Relaxed structures: Pnma Ca3AsN(110) on P63/mmc WSe2(0001)

1 cell of Ca3AsN(110) on 8 of WSe2(0001), with [001] along [11-20]; the film is strained by −1.5% and −1.6% in the plane and +1.0% along its normal. The learned potential PET-MAD placed the film on the substrate, for up to three pairs of terminations. DFT then relaxed up to 6 Å on each side of the interface, with the rest of the substrate held and the rest of the film rigid, and the same atoms of each slab alone.

The interface (18 As, 54 Ca, 18 N, 64 Se and 32 W atoms), relaxed in r2SCAN+rVV10:
186
Lattice="6.5986 0 0 0 11.4292 0 0 0 64" pbc="T T F"
Se 1.656 0.946 6.904
Se 4.955 0.946 6.904
Se 0.006 3.803 6.904
Se 3.306 3.803 6.904
Se 1.656 6.66 6.904
Se 4.955 6.66 6.904
Se 0.006 9.518 6.904
Se 3.306 9.518 6.904
W 0.004 1.898 8.567
W 3.303 1.898 8.567
W 1.653 4.755 8.567
W 4.953 4.755 8.567
W 0.004 7.613 8.567
W 3.303 7.613 8.567
W 1.653 10.47 8.567
W 4.953 10.47 8.567
Se 1.653 0.945 10.228
Se 4.953 0.945 10.228
Se 0.004 3.803 10.228
Se 3.303 3.803 10.228
Se 1.653 6.66 10.228
Se 4.953 6.66 10.228
Se 0.004 9.517 10.228
Se 3.303 9.517 10.228
Se 0 1.905 13.544
Se 3.299 1.905 13.544
Se 1.65 4.762 13.544
Se 4.949 4.762 13.544
Se 0 7.619 13.544
Se 3.299 7.619 13.544
Se 1.65 10.477 13.544
Se 4.949 10.477 13.544
W 1.65 0.952 15.21
W 4.949 0.952 15.21
W 0 3.81 15.21
W 3.299 3.81 15.21
W 1.65 6.667 15.21
W 4.949 6.667 15.21
W 0 9.524 15.21
W 3.299 9.524 15.21
Se 0 1.905 16.876
Se 3.299 1.905 16.876
Se 1.65 4.762 16.876
Se 4.949 4.762 16.876
Se 0 7.619 16.876
Se 3.299 7.619 16.876
Se 1.65 10.477 16.876
Se 4.949 10.477 16.876
Se 1.65 0.952 20.085
Se 4.949 0.952 20.085
Se 0 3.81 20.085
Se 3.299 3.81 20.085
Se 1.65 6.667 20.085
Se 4.949 6.667 20.085
Se 0 9.524 20.085
Se 3.299 9.524 20.085
W 0 1.905 21.752
W 3.299 1.905 21.752
W 1.65 4.762 21.752
W 4.949 4.762 21.752
W 0 7.619 21.752
W 3.299 7.619 21.752
W 1.65 10.477 21.752
W 4.949 10.477 21.752
Se 1.65 0.952 23.418
Se 4.949 0.952 23.418
Se 0 3.81 23.418
Se 3.299 3.81 23.418
Se 1.65 6.667 23.418
Se 4.949 6.667 23.418
Se 0 9.524 23.418
Se 3.299 9.524 23.418
Se 0.013 1.84 26.677
Se 3.308 1.854 26.703
Se 1.675 4.719 26.677
Se 4.957 4.717 26.669
Se 0.009 7.571 26.705
Se 3.31 7.569 26.685
Se 1.659 10.433 26.691
Se 4.964 10.429 26.698
W 0.013 3.752 28.316
W 1.648 0.898 28.371
W 4.971 0.91 28.363
W 3.322 3.772 28.359
W 1.673 6.611 28.362
W 4.946 6.604 28.363
W 0.021 9.488 28.367
W 3.302 9.476 28.35
Se 0.006 1.877 30.035
Se 3.314 1.861 30.03
Se 1.66 4.698 30.018
Se 4.98 4.705 30.027
Se 0.004 7.566 30.036
Se 3.305 7.561 30.03
Se 1.667 10.426 30.046
Se 4.957 10.43 30.027
Ca 4.656 8.533 32.643
Ca 0.508 5.757 32.721
Ca 4.818 3.102 32.823
As 3.578 5.765 32.885
N 0.042 3.897 33.907
N 3.485 9.548 34.076
Ca 1.681 10.679 34.58
Ca 2.112 4.388 35.101
Ca 3.034 7.649 35.25
As 0.036 7.781 35.246
As 3.61 1.871 35.368
Ca 5.3 5.146 35.376
Ca 6.594 2.102 35.467
Ca 4.88 10.454 35.57
N 0.262 0.015 36.489
N 3.414 5.717 36.652
Ca 2.092 0.879 37.714
Ca 0.472 9.461 37.838
Ca 1.579 6.34 37.925
As 0.179 3.742 37.991
Ca 3.698 3.798 38.006
Ca 4.872 6.943 38.078
Ca 5.344 0.912 38.243
As 3.546 9.588 38.186
N 3.494 1.886 39.357
N 0.195 7.6 39.356
Ca 1.645 2.86 40.471
As 3.483 5.637 40.656
Ca 2.037 8.307 40.669
Ca 3.271 11.391 40.712
As 0.183 0.029 40.813
Ca 6.568 5.705 40.759
Ca 5.335 8.789 40.803
Ca 4.943 2.812 41.003
N 0.194 3.781 42.119
N 3.493 9.496 42.118
Ca 2.045 4.758 43.231
As 0.211 7.529 43.418
Ca 1.653 10.202 43.432
Ca 0.421 1.856 43.472
Ca 3.721 7.6 43.519
As 3.512 1.929 43.574
Ca 4.952 10.687 43.562
Ca 5.344 4.703 43.767
N 3.494 5.678 44.88
N 0.195 11.392 44.879
Ca 1.645 6.651 45.995
Ca 2.037 0.669 46.193
Ca 3.271 3.753 46.235
As 3.483 9.428 46.179
Ca 5.335 1.151 46.326
As 0.183 3.821 46.336
Ca 6.568 9.496 46.282
Ca 4.943 6.603 46.526
N 3.493 1.859 47.642
N 0.194 7.572 47.642
Ca 2.045 8.549 48.754
As 0.211 11.32 48.941
Ca 1.653 2.564 48.956
Ca 0.421 5.648 48.995
Ca 3.721 11.391 49.042
Ca 4.952 3.049 49.086
As 3.512 5.72 49.097
Ca 5.344 8.494 49.29
N 0.195 3.754 50.403
N 3.494 9.469 50.403
Ca 1.645 10.443 51.518
As 3.483 1.79 51.703
Ca 2.037 4.461 51.716
Ca 5.334 4.986 51.801
As 0.202 7.577 51.762
Ca 3.281 7.564 51.763
Ca 6.549 1.891 51.926
Ca 4.896 10.483 52.031
N 3.543 5.648 53.105
N 0.134 11.33 53.243
Ca 2.106 0.857 54.251
Ca 0.352 9.249 54.281
Ca 1.649 6.183 54.391
As 3.373 9.477 54.364
Ca 3.912 3.717 54.508
As 0.326 3.554 54.552
Ca 4.835 6.945 54.655
Ca 5.311 0.749 55.09
N 3.502 1.817 55.717
N 0.306 7.46 55.85
Ca 2.159 8.233 56.853
As 3.353 5.612 57.007
Ca 2.353 2.881 57.099
Ca 6.427 5.651 57.053

The strained slab of Pnma Ca3AsN(110) alone (18 As, 54 Ca and 18 N atoms), relaxed in r2SCAN+rVV10:
90
Lattice="6.5986 0 0 0 11.4292 0 0 0 38.4" pbc="T T F"
Ca 0.571 5.685 7.012
As 3.646 5.725 7.026
Ca 4.717 8.427 7.002
Ca 4.809 3.112 7.22
N 0.083 3.868 8.206
N 3.534 9.517 8.345
Ca 1.712 10.605 8.977
Ca 2.168 4.382 9.41
Ca 3.082 7.61 9.541
As 0.091 7.776 9.488
As 3.637 1.852 9.682
Ca 5.358 5.153 9.69
Ca 0.05 2.081 9.784
Ca 4.91 10.446 9.861
N 0.282 11.423 10.794
N 3.458 5.702 10.936
Ca 2.114 0.862 12.042
Ca 0.485 9.447 12.163
As 0.216 3.74 12.271
Ca 3.735 3.781 12.314
Ca 1.633 6.328 12.251
Ca 4.897 6.918 12.406
As 3.558 9.563 12.447
Ca 5.373 0.897 12.542
N 3.523 1.871 13.655
N 0.224 7.585 13.655
Ca 1.674 2.845 14.77
As 3.512 5.622 14.955
Ca 2.066 8.292 14.968
Ca 3.299 11.376 15.01
As 0.212 0.014 15.111
Ca 6.597 5.69 15.057
Ca 5.363 8.774 15.101
Ca 4.972 2.797 15.301
N 0.223 3.766 16.418
N 3.522 9.481 16.417
Ca 2.074 4.742 17.529
As 0.24 7.513 17.717
Ca 1.681 10.187 17.731
Ca 0.45 1.841 17.771
Ca 3.749 7.585 17.818
As 3.541 1.914 17.873
Ca 4.981 10.672 17.861
Ca 5.373 4.688 18.065
N 3.523 5.662 19.178
N 0.224 11.377 19.178
Ca 1.674 6.636 20.293
Ca 2.066 0.654 20.491
Ca 3.299 3.738 20.533
As 3.512 9.413 20.478
Ca 5.363 1.136 20.625
As 0.212 3.805 20.634
Ca 6.597 9.481 20.581
Ca 4.972 6.588 20.824
N 3.522 1.843 21.94
N 0.223 7.557 21.941
Ca 2.074 8.534 23.052
As 0.24 11.305 23.24
Ca 1.681 2.549 23.254
Ca 0.45 5.632 23.294
Ca 3.749 11.376 23.341
Ca 4.981 3.034 23.384
As 3.541 5.705 23.396
Ca 5.373 8.479 23.588
N 0.224 3.739 24.701
N 3.523 9.454 24.701
Ca 1.674 10.427 25.816
As 3.512 1.775 26.001
Ca 2.066 4.445 26.014
Ca 5.363 4.971 26.1
Ca 3.31 7.549 26.062
As 0.231 7.562 26.061
Ca 6.578 1.875 26.225
Ca 4.925 10.468 26.329
N 3.572 5.633 27.404
N 0.162 11.315 27.542
Ca 2.135 0.842 28.55
Ca 0.381 9.233 28.58
Ca 1.678 6.167 28.689
As 3.402 9.462 28.662
Ca 3.941 3.702 28.806
As 0.355 3.538 28.851
Ca 4.863 6.93 28.954
Ca 5.34 0.734 29.389
N 3.531 1.802 30.016
N 0.335 7.445 30.149
Ca 2.188 8.218 31.151
As 3.382 5.597 31.306
Ca 2.381 2.865 31.398
Ca 6.455 5.636 31.351

The interface (18 As, 54 Ca, 18 N, 64 Se and 32 W atoms), relaxed in r2SCAN+rVV10:
186
Lattice="6.5986 0 0 0 11.4292 0 0 0 64" pbc="T T F"
Se 1.656 0.946 6.649
Se 4.955 0.946 6.649
Se 0.006 3.803 6.649
Se 3.306 3.803 6.649
Se 1.656 6.66 6.649
Se 4.955 6.66 6.649
Se 0.006 9.518 6.649
Se 3.306 9.518 6.649
W 0.004 1.898 8.313
W 3.303 1.898 8.313
W 1.653 4.755 8.313
W 4.953 4.755 8.313
W 0.004 7.613 8.313
W 3.303 7.613 8.313
W 1.653 10.47 8.313
W 4.953 10.47 8.313
Se 1.653 0.945 9.973
Se 4.953 0.945 9.973
Se 0.004 3.803 9.973
Se 3.303 3.803 9.973
Se 1.653 6.66 9.973
Se 4.953 6.66 9.973
Se 0.004 9.517 9.973
Se 3.303 9.517 9.973
Se 0 1.905 13.289
Se 3.299 1.905 13.289
Se 1.65 4.762 13.289
Se 4.949 4.762 13.289
Se 0 7.619 13.289
Se 3.299 7.619 13.289
Se 1.65 10.477 13.289
Se 4.949 10.477 13.289
W 1.65 0.952 14.955
W 4.949 0.952 14.955
W 0 3.81 14.955
W 3.299 3.81 14.955
W 1.65 6.667 14.955
W 4.949 6.667 14.955
W 0 9.524 14.955
W 3.299 9.524 14.955
Se 0 1.905 16.622
Se 3.299 1.905 16.622
Se 1.65 4.762 16.622
Se 4.949 4.762 16.622
Se 0 7.619 16.622
Se 3.299 7.619 16.622
Se 1.65 10.477 16.622
Se 4.949 10.477 16.622
Se 1.65 0.952 19.831
Se 4.949 0.952 19.831
Se 0 3.81 19.831
Se 3.299 3.81 19.831
Se 1.65 6.667 19.831
Se 4.949 6.667 19.831
Se 0 9.524 19.831
Se 3.299 9.524 19.831
W 0 1.905 21.497
W 3.299 1.905 21.497
W 1.65 4.762 21.497
W 4.949 4.762 21.497
W 0 7.619 21.497
W 3.299 7.619 21.497
W 1.65 10.477 21.497
W 4.949 10.477 21.497
Se 1.65 0.952 23.163
Se 4.949 0.952 23.163
Se 0 3.81 23.163
Se 3.299 3.81 23.163
Se 1.65 6.667 23.163
Se 4.949 6.667 23.163
Se 0 9.524 23.163
Se 3.299 9.524 23.163
Se 3.278 1.904 26.411
Se 6.585 1.906 26.424
Se 1.631 4.753 26.408
Se 4.926 4.763 26.44
Se 3.285 7.612 26.425
Se 6.574 7.612 26.401
Se 1.625 10.467 26.426
Se 4.925 10.462 26.414
W 4.919 0.949 28.07
W 1.644 0.952 28.089
W 3.26 3.798 28.094
W 6.594 3.819 28.094
W 1.614 6.653 28.068
W 4.949 6.68 28.101
W 3.277 9.516 28.092
W 6.571 9.493 28.091
Se 6.583 1.907 29.738
Se 4.921 10.456 29.738
Se 3.285 1.896 29.768
Se 1.632 4.773 29.772
Se 4.923 4.756 29.756
Se 3.264 7.602 29.759
Se 6.588 7.617 29.787
Se 1.612 10.471 29.771
Ca 6.029 0.205 32.254
Ca 2.193 8.831 32.583
Ca 4.213 6.095 32.672
As 5.309 8.829 32.695
N 2.316 6.87 33.673
N 5.179 1.169 33.923
Ca 3.137 1.797 34.462
Ca 0.322 7.831 34.985
Ca 1.834 5.06 35.113
As 1.941 10.531 35.227
Ca 5.151 10.674 35.183
As 5.351 5.1 35.257
Ca 3.655 7.741 35.326
Ca 6.427 2.299 35.377
N 1.991 2.991 36.261
N 5.339 8.742 36.542
Ca 3.861 3.924 37.532
Ca 2.185 1.04 37.673
As 2.036 6.779 37.829
Ca 5.558 6.805 37.864
Ca 3.602 9.482 37.926
Ca 0.303 9.825 37.851
As 5.364 1.131 38.009
Ca 0.581 3.941 38.104
N 5.329 4.916 39.217
N 2.03 10.63 39.217
Ca 3.48 5.89 40.332
As 5.318 8.666 40.517
Ca 3.872 11.337 40.53
Ca 5.106 2.991 40.572
Ca 1.804 8.735 40.619
Ca 0.571 0.39 40.663
As 2.018 3.059 40.673
Ca 0.18 5.841 40.863
N 5.328 1.097 41.979
N 2.029 6.81 41.979
Ca 3.88 7.787 43.091
Ca 3.488 1.802 43.293
Ca 2.256 4.886 43.333
As 2.046 10.558 43.279
Ca 0.189 2.288 43.423
As 5.348 4.958 43.435
Ca 5.556 10.629 43.38
Ca 0.581 7.733 43.627
N 2.03 2.992 44.74
N 5.329 8.707 44.74
Ca 3.48 9.681 45.855
As 5.318 1.029 46.04
Ca 1.804 1.097 46.143
Ca 3.872 3.699 46.053
Ca 5.106 6.783 46.095
Ca 0.571 4.181 46.186
As 2.018 6.85 46.196
Ca 0.18 9.633 46.386
N 5.328 4.888 47.502
N 2.029 10.602 47.503
Ca 3.88 0.149 48.614
As 2.046 2.92 48.802
Ca 3.488 5.594 48.816
Ca 5.556 2.991 48.903
Ca 0.189 6.079 48.946
Ca 2.256 8.677 48.856
As 5.348 8.75 48.958
Ca 0.581 0.095 49.15
N 5.329 1.069 50.263
N 2.03 6.783 50.263
Ca 3.48 2.043 51.378
As 5.318 4.82 51.563
Ca 3.872 7.49 51.576
Ca 0.526 7.925 51.591
Ca 5.079 10.58 51.582
As 2.026 10.663 51.63
Ca 1.883 4.931 51.799
Ca 0.204 2.043 51.951
N 5.322 8.657 52.913
N 2.08 2.987 53.214
Ca 0.419 9.683 54.076
As 5.285 0.869 54.191
Ca 4.231 3.68 54.182
As 2.112 6.901 54.2
Ca 2.233 0.926 54.387
Ca 5.47 6.764 54.36
Ca 3.74 9.551 54.446
Ca 0.932 4.229 54.946
N 5.512 4.819 55.633
N 1.711 10.53 55.788
Ca 6.4 11.263 56.72
Ca 1.883 8.573 56.821
As 5.3 8.571 56.901
Ca 4.893 5.786 57.379

The strained slab of Pnma Ca3AsN(110) alone (18 As, 54 Ca and 18 N atoms), relaxed in r2SCAN+rVV10:
90
Lattice="6.5986 0 0 0 11.4292 0 0 0 38.4" pbc="T T F"
Ca 5.816 0.182 6.56
As 5.352 8.838 6.97
Ca 2.205 8.853 7.096
Ca 4.261 6.149 7.222
N 2.346 6.882 8.142
N 5.186 1.16 8.295
Ca 3.169 1.755 9.034
Ca 0.288 7.814 9.417
Ca 1.857 5.06 9.588
Ca 5.229 10.64 9.579
As 5.365 5.095 9.724
As 1.971 10.511 9.705
Ca 6.449 2.287 9.785
Ca 3.604 7.76 9.863
N 1.983 2.992 10.718
N 5.357 8.74 10.968
Ca 3.872 3.922 12.009
Ca 2.162 1.05 12.168
As 2.037 6.786 12.288
Ca 5.568 6.815 12.334
Ca 0.337 9.798 12.298
As 5.354 1.126 12.412
Ca 3.656 9.539 12.39
Ca 0.59 3.943 12.556
N 5.338 4.918 13.669
N 2.039 10.632 13.668
Ca 3.49 5.891 14.784
Ca 5.115 2.993 15.024
As 5.327 8.668 14.969
Ca 3.882 11.339 14.982
Ca 0.58 0.392 15.115
As 2.028 3.061 15.125
Ca 1.814 8.737 15.071
Ca 0.189 5.843 15.315
N 5.337 1.099 16.431
N 2.038 6.812 16.431
Ca 3.889 7.789 17.543
Ca 3.497 1.804 17.745
As 2.055 10.56 17.73
Ca 2.265 4.888 17.784
Ca 5.565 10.631 17.832
Ca 0.198 2.289 17.875
As 5.357 4.96 17.886
Ca 0.59 7.734 18.079
N 2.039 2.994 19.192
N 5.338 8.709 19.192
Ca 3.49 9.683 20.307
As 5.327 1.03 20.492
Ca 3.882 3.701 20.505
Ca 5.115 6.784 20.547
Ca 1.814 1.099 20.594
Ca 0.58 4.183 20.638
As 2.028 6.852 20.648
Ca 0.189 9.635 20.838
N 5.337 4.89 21.954
N 2.038 10.604 21.954
Ca 3.889 0.151 23.066
As 2.055 2.922 23.254
Ca 3.497 5.596 23.268
Ca 2.265 8.679 23.308
Ca 5.565 2.993 23.355
Ca 0.198 6.081 23.398
As 5.357 8.752 23.41
Ca 0.59 0.097 23.602
N 5.338 1.071 24.715
N 2.039 6.785 24.715
Ca 3.49 2.045 25.83
As 5.327 4.822 26.015
Ca 3.882 7.492 26.028
Ca 0.535 7.927 26.043
Ca 5.089 10.582 26.034
As 2.035 10.665 26.082
Ca 1.893 4.933 26.251
Ca 0.213 2.045 26.403
N 5.332 8.659 27.365
N 2.089 2.989 27.666
Ca 0.428 9.685 28.528
As 5.294 0.871 28.642
Ca 4.24 3.682 28.634
As 2.122 6.903 28.652
Ca 2.242 0.928 28.838
Ca 5.479 6.766 28.812
Ca 3.749 9.553 28.898
Ca 0.941 4.231 29.398
N 5.521 4.821 30.084
N 1.72 10.532 30.24
Ca 6.41 11.265 31.171
Ca 1.892 8.575 31.272
As 5.31 8.573 31.353
Ca 4.902 5.788 31.831
